Relaxed structures: Im-3m V(110) on P21/m PbTi3O7(001)

8 cells of V(110) on 2 of PbTi3O7(001), with [3-31] along [100]; the film is strained by +2.7% and −2.7% in the plane and +0.1% along its normal. The learned potential PET-MAD placed the film on the substrate, for up to three pairs of terminations. DFT then relaxed up to 6 Å on each side of the interface, with the rest of the substrate held and the rest of the film rigid, and the same atoms of each slab alone.

The interface (O56Pb8Ti24V48), relaxed in r2SCAN+rVV10:
136
Lattice="0 6.5848 0 -7.6159 0 0 0 0 46.08" pbc="T T F"
O -4.762 1.172 7.081
O -0.954 1.172 7.081
Pb -6.668 2.668 7.333
Pb -2.86 2.668 7.333
O -4.762 4.562 8.24
O -0.954 4.562 8.24
Ti -4.765 6.394 8.287
Ti -0.957 6.394 8.287
O -6.668 6.572 8.577
O -2.86 6.572 8.577
O -6.667 2.515 9.645
O -2.86 2.515 9.645
O -4.763 0.556 10.103
O -0.955 0.556 10.103
Ti -6.667 0.778 10.37
Ti -2.859 0.778 10.37
Pb -4.762 3.824 10.491
Pb -0.954 3.824 10.491
O -6.667 5.472 11.093
O -2.86 5.472 11.093
O -6.667 1.133 12.265
O -2.859 1.133 12.265
Ti -6.664 5.727 12.886
Ti -2.856 5.727 12.886
O -6.664 3.81 13.174
O -2.856 3.81 13.174
O -4.76 5.806 13.289
O -0.952 5.806 13.289
Ti -6.664 2.176 13.854
Ti -2.856 2.176 13.854
O -4.76 1.917 14.315
O -0.952 1.917 14.315
O -6.664 0.093 14.764
O -2.856 0.093 14.764
Ti -4.76 6.419 15.225
Ti -0.952 6.419 15.225
O -6.664 2.789 15.79
O -2.856 2.789 15.79
O -4.76 4.785 15.905
O -0.952 4.785 15.905
Ti -4.76 2.868 16.194
Ti -0.952 2.868 16.194
O -4.76 0.895 16.818
O -0.952 0.895 16.818
O -4.76 3.151 17.992
O -0.952 3.151 17.992
Pb -6.664 4.875 18.242
Pb -2.856 4.875 18.242
Ti -4.76 1.275 18.773
Ti -0.952 1.275 18.773
O -6.664 1.482 19.061
O -2.856 1.482 19.061
O -4.76 6.071 19.262
O -0.952 6.071 19.262
O -6.664 4.048 20.43
O -2.856 4.048 20.43
O -4.76 2.053 20.632
O -0.952 2.053 20.632
Ti -6.664 2.26 20.919
Ti -2.856 2.26 20.919
Pb -4.76 5.244 21.45
Pb -0.952 5.244 21.45
O -6.664 0.384 21.7
O -2.856 0.384 21.7
O -2.823 2.655 22.845
O -6.723 2.648 22.857
Ti -6.688 0.643 23.506
Ti -2.835 0.645 23.504
O -6.716 5.348 23.829
O -2.823 5.35 23.814
O -4.758 0.669 23.921
O -0.965 0.668 24.073
Ti -6.698 3.668 24.447
Ti -2.861 3.663 24.434
O -4.781 3.454 24.83
O -0.965 3.436 24.971
O -6.64 1.66 25.303
O -2.889 1.743 25.307
Ti -4.776 1.503 25.71
Ti -0.985 1.538 25.914
Ti -0.994 5.008 26.326
O -6.721 4.461 26.445
O -2.84 4.459 26.427
Ti -4.756 4.627 26.543
O -4.661 6.537 26.829
O -1.775 0.158 27.111
O -4.61 2.556 27.342
O -0.073 2.044 27.543
V -3.28 1.221 28.374
V -7.006 4.637 28.434
V -2.321 5.279 28.507
V -0.421 0.34 28.591
V -6.087 2.075 28.659
V -1.277 2.944 28.747
V -5.221 6.242 28.709
V -4.158 3.712 28.846
V -1.831 0.84 30.666
V -4.669 1.646 30.716
V -7.533 2.494 30.745
V -0.874 4.976 30.687
V -3.69 5.796 30.7
V -6.59 0.024 30.765
V -2.744 3.318 30.77
V -5.633 4.172 30.756
V -0.394 0.43 32.806
V -3.243 1.251 32.806
V -6.11 2.097 32.834
V -1.349 2.917 32.806
V -4.191 3.729 32.827
V -7.042 4.566 32.809
V -2.297 5.402 32.81
V -5.152 6.211 32.833
V -6.593 0.038 34.925
V -1.833 0.861 34.925
V -4.689 1.685 34.925
V -7.545 2.508 34.925
V -2.785 3.331 34.925
V -5.641 4.154 34.925
V -0.881 4.977 34.925
V -3.737 5.8 34.925
V -0.408 0.449 37.06
V -3.264 1.272 37.06
V -6.12 2.095 37.06
V -1.36 2.918 37.06
V -4.216 3.741 37.06
V -7.072 4.564 37.06
V -2.312 5.387 37.06
V -5.168 6.21 37.06
V -6.599 0.036 39.031
V -1.839 0.859 39.031
V -4.695 1.682 39.031
V -7.551 2.505 39.031
V -2.791 3.328 39.031
V -5.647 4.152 39.031
V -0.887 4.975 39.031
V -3.743 5.798 39.031

The strained slab of Im-3m V(110) alone (V48), relaxed in r2SCAN+rVV10:
48
Lattice="0 6.5848 0 -7.6159 0 0 0 0 24" pbc="T T F"
V -0.431 0.422 6.834
V -3.287 1.246 6.834
V -6.143 2.069 6.834
V -1.383 2.892 6.834
V -4.239 3.715 6.834
V -7.095 4.538 6.834
V -2.335 5.361 6.834
V -5.191 6.184 6.834
V -6.618 0.009 8.829
V -1.858 0.833 8.829
V -4.715 1.656 8.829
V -7.57 2.479 8.829
V -2.81 3.302 8.829
V -5.666 4.125 8.829
V -0.906 4.948 8.829
V -3.762 5.771 8.829
V -0.43 0.422 10.952
V -3.286 1.245 10.952
V -6.142 2.068 10.952
V -1.382 2.891 10.952
V -4.238 3.714 10.952
V -7.094 4.537 10.952
V -2.334 5.36 10.952
V -5.19 6.183 10.952
V -6.618 0.01 13.043
V -1.858 0.833 13.043
V -4.714 1.657 13.043
V -7.57 2.48 13.043
V -2.81 3.303 13.043
V -5.666 4.126 13.043
V -0.906 4.949 13.043
V -3.762 5.772 13.043
V -0.433 0.421 15.178
V -3.289 1.244 15.178
V -6.145 2.067 15.178
V -1.385 2.89 15.178
V -4.241 3.713 15.178
V -7.097 4.536 15.178
V -2.337 5.359 15.178
V -5.193 6.183 15.178
V -6.624 0.008 17.149
V -1.864 0.831 17.149
V -4.72 1.654 17.149
V -7.576 2.477 17.149
V -2.816 3.3 17.149
V -5.672 4.124 17.149
V -0.912 4.947 17.149
V -3.768 5.77 17.149

The interface (O56Pb8Ti24V48), relaxed in r2SCAN+rVV10:
136
Lattice="0 6.5848 0 -7.6159 0 0 0 0 46.08" pbc="T T F"
O -6.661 0.889 6.734
O -2.853 0.889 6.734
O -6.661 3.872 7.213
O -2.853 3.872 7.213
Ti -6.66 5.826 7.46
Ti -2.852 5.826 7.46
O -4.758 5.766 7.754
O -0.95 5.766 7.754
Ti -6.66 2.302 8.011
Ti -2.852 2.302 8.011
O -4.758 1.983 8.593
O -0.95 1.983 8.593
O -6.661 6.561 9.22
O -2.853 6.561 9.22
Ti -4.757 6.417 9.629
Ti -0.949 6.417 9.629
O -6.662 2.863 10.01
O -2.854 2.863 10.01
O -4.756 4.82 10.343
O -0.948 4.82 10.343
Ti -4.762 2.895 10.476
Ti -0.954 2.895 10.476
O -4.761 0.94 11.14
O -0.953 0.94 11.14
O -4.76 3.151 12.3
O -0.952 3.151 12.3
Pb -6.664 4.875 12.55
Pb -2.856 4.875 12.55
Ti -4.76 1.275 13.081
Ti -0.952 1.275 13.081
O -6.664 1.482 13.369
O -2.856 1.482 13.369
O -4.76 6.071 13.57
O -0.952 6.071 13.57
O -6.664 4.048 14.738
O -2.856 4.048 14.738
O -4.76 2.053 14.94
O -0.952 2.053 14.94
Ti -6.664 2.26 15.227
Ti -2.856 2.26 15.227
Pb -4.76 5.244 15.758
Pb -0.952 5.244 15.758
O -6.664 0.384 16.008
O -2.856 0.384 16.008
O -6.664 2.64 17.182
O -2.856 2.64 17.182
Ti -6.664 0.667 17.806
Ti -2.856 0.667 17.806
O -6.664 5.335 18.095
O -2.856 5.335 18.095
O -4.76 0.746 18.21
O -0.952 0.746 18.21
Ti -6.664 3.701 18.775
Ti -2.856 3.701 18.775
O -4.76 3.442 19.236
O -0.952 3.442 19.236
O -6.664 1.618 19.685
O -2.856 1.618 19.685
Ti -4.76 1.359 20.146
Ti -0.952 1.359 20.146
O -6.664 4.314 20.711
O -2.856 4.314 20.711
O -4.76 6.31 20.826
O -0.952 6.31 20.826
Ti -4.76 4.393 21.115
Ti -0.952 4.393 21.115
O -4.771 2.426 21.718
O -0.951 2.415 21.735
O -4.728 4.663 22.906
O -0.99 4.656 22.909
Pb -2.845 6.42 23.138
Pb -6.628 6.384 23.176
Ti -4.78 2.765 23.676
Ti -0.962 2.763 23.678
O -6.681 3.049 24.011
O -2.856 2.965 24.025
O -4.79 1.011 24.091
O -0.901 1.008 24.132
O -2.903 5.575 25.312
O -6.649 5.611 25.415
O -4.774 3.435 25.574
O -0.959 3.455 25.664
Ti -6.658 3.904 25.766
Ti -2.864 3.897 25.75
Pb -0.654 0.468 26.574
Pb -4.109 0.788 26.623
O -6.433 3.698 27.723
O -3.147 3.945 27.714
V -4.78 3.759 28.908
V -6.692 2.075 28.979
V -1.992 2.996 28.981
V -0.018 4.549 29.011
V -2.871 5.426 29.029
V -5.813 6.269 29.02
V -0.99 0.487 29.18
V -3.897 1.232 29.295
V -7.178 0.048 31.088
V -2.42 0.902 31.149
V -5.299 1.692 31.103
V -0.5 2.57 31.058
V -3.364 3.382 31.075
V -6.243 4.157 31.064
V -1.471 5 31.099
V -4.346 5.785 31.073
V -0.993 0.48 33.213
V -3.852 1.305 33.228
V -6.689 2.127 33.202
V -1.938 2.961 33.207
V -4.802 3.777 33.204
V -0.057 4.583 33.198
V -2.91 5.402 33.215
V -5.764 6.221 33.207
V -7.187 0.066 35.32
V -2.427 0.889 35.32
V -5.283 1.712 35.32
V -0.523 2.535 35.32
V -3.379 3.358 35.32
V -6.235 4.181 35.32
V -1.475 5.005 35.32
V -4.331 5.827 35.32
V -1.002 0.476 37.455
V -3.858 1.3 37.455
V -6.714 2.123 37.455
V -1.954 2.946 37.455
V -4.81 3.769 37.455
V -0.05 4.592 37.455
V -2.906 5.415 37.455
V -5.762 6.238 37.455
V -7.192 0.064 39.425
V -2.432 0.887 39.425
V -5.288 1.71 39.425
V -0.529 2.533 39.425
V -3.384 3.356 39.425
V -6.24 4.179 39.425
V -1.481 5.002 39.425
V -4.337 5.825 39.425
